Relaxed structures: Zn0.4375Cd0.5625Se/Hg0.5Zn0.0625Mg0.4375Se on InP(001)

Each layer is strained to the substrate's lattice, and an alloy is one quasirandom cell.

Bulk Hg0.5Zn0.0625Mg0.4375Se, strained in its (001) plane (8 Hg, 7 Mg, 16 Se and 1 Zn atoms), relaxed in r2SCAN+rVV10:
32
Lattice="8.3226 0 0 0 8.3226 0 0 0 12.4567" pbc="T T T"
Hg 0.027 4.195 0.739
Mg 4.163 4.164 0.744
Hg 0.007 8.288 0.716
Hg 4.161 8.25 0.674
Se 2.159 4.248 2.325
Se 6.196 4.152 2.276
Se 6.235 8.315 2.33
Se 2.088 8.272 2.37
Hg 2.122 2.105 3.912
Hg 6.256 2.086 3.944
Mg 2.081 6.244 3.916
Hg 6.22 6.217 3.948
Se 0.064 6.176 5.468
Se 4.069 6.252 5.514
Se 0.022 2.148 5.565
Se 4.186 2.095 5.618
Mg 4.151 4.215 7.045
Mg 4.162 8.295 7.031
Mg 0.003 4.211 7.09
Hg 0.009 8.295 7.089
Se 2.086 4.167 8.567
Se 6.227 4.312 8.553
Se 6.168 8.184 8.632
Se 2.18 8.321 8.638
Mg 2.083 2.098 10.075
Hg 6.192 2.109 10.057
Mg 2.084 6.23 10.084
Zn 6.215 6.218 10.114
Se 4.212 6.129 11.541
Se 8.253 6.239 11.476
Se 0.04 2.085 11.588
Se 4.072 2.137 11.667

A superlattice of the two layers (14 Cd, 14 Hg, 9 Mg, 48 Se and 11 Zn atoms), relaxed in r2SCAN:
96
Lattice="8.3226 0 0 0 8.3226 0 0 0 36.4851" pbc="T T T"
Zn 0.033 0.022 0.671
Cd 4.125 0.01 0.687
Zn 0.029 4.146 0.721
Cd 4.116 4.157 0.766
Se 6.361 4.171 2.131
Se 6.354 8.317 2.064
Se 1.964 0.1 2.187
Se 1.943 4.056 2.256
Zn 2.004 2.048 3.671
Cd 6.29 2.055 3.689
Cd 2.024 6.265 3.696
Cd 6.312 6.273 3.703
Se 4.029 2.074 5.053
Se 0.112 1.956 5.219
Se 4.166 6.24 5.211
Se 0.006 6.354 5.372
Zn 0.034 0.039 6.749
Cd 4.108 0.05 6.747
Cd 0.032 4.107 6.719
Cd 4.098 4.103 6.738
Se 6.354 0.123 8.146
Se 1.95 0.002 8.276
Se 6.243 4.047 8.258
Se 2.048 4.161 8.386
Zn 6.318 2.053 9.645
Zn 2.012 2.053 9.652
Zn 2.008 6.272 9.659
Cd 6.321 6.278 9.656
Se 4.164 2.037 10.846
Se 4.047 6.269 10.982
Se 0.004 2.065 11.1
Se 0.124 6.254 11.23
Zn 0.035 0.04 12.538
Cd 4.113 0.046 12.538
Zn 0.034 4.119 12.494
Cd 4.109 4.104 12.454
Se 6.343 0.01 13.919
Se 6.334 4.149 13.863
Se 1.974 4.028 14.001
Se 1.969 0.124 14.054
Zn 2.043 2.092 15.508
Cd 6.257 2.098 15.513
Cd 2.055 6.222 15.462
Cd 6.278 6.223 15.474
Se 4.036 2.138 16.945
Se 0.107 2.105 16.994
Se 4.163 6.143 17.034
Se 0.007 6.257 17.089
Hg 4.128 -0.001 18.532
Mg 4.123 4.112 18.573
Hg 0.03 0.055 18.666
Hg 0.041 4.152 18.694
Se 6.151 4.124 20.122
Se 6.207 0.023 20.192
Se 2.192 4.226 20.225
Se 2.116 8.3 20.282
Hg 2.137 2.116 21.833
Hg 6.24 2.098 21.83
Mg 2.093 6.242 21.77
Hg 6.204 6.214 21.772
Se 0.057 6.161 23.29
Se 0.012 2.141 23.431
Se 4.071 6.241 23.364
Se 4.195 2.094 23.515
Mg 0.005 4.207 24.923
Mg 4.146 4.217 24.901
Hg 0.012 8.269 24.924
Mg 4.167 8.279 24.872
Se 2.084 4.165 26.389
Se 6.228 4.311 26.367
Se 6.166 8.187 26.451
Se 2.189 8.313 26.462
Mg 2.111 2.097 27.878
Hg 6.181 2.113 27.871
Mg 2.118 6.219 27.891
Zn 6.214 6.219 27.91
Se 8.267 6.242 29.223
Se 4.226 6.133 29.349
Se 0.052 2.085 29.354
Se 4.076 2.151 29.495
Hg 0.029 4.208 30.93
Hg 4.168 8.254 30.946
Hg 8.32 8.281 30.913
Mg 4.194 4.187 31.014
Se 6.244 4.195 32.517
Se 2.14 4.274 32.528
Se 2.053 8.237 32.582
Se 6.266 8.288 32.567
Hg 2.046 2.107 34.049
Hg 6.344 2.096 34.122
Mg 2.015 6.231 34.143
Hg 6.324 6.223 34.246
Se 4.169 2.109 35.624
Se 4.066 6.22 35.628
Se 0.045 2.098 35.825
Se 0.107 6.231 35.858
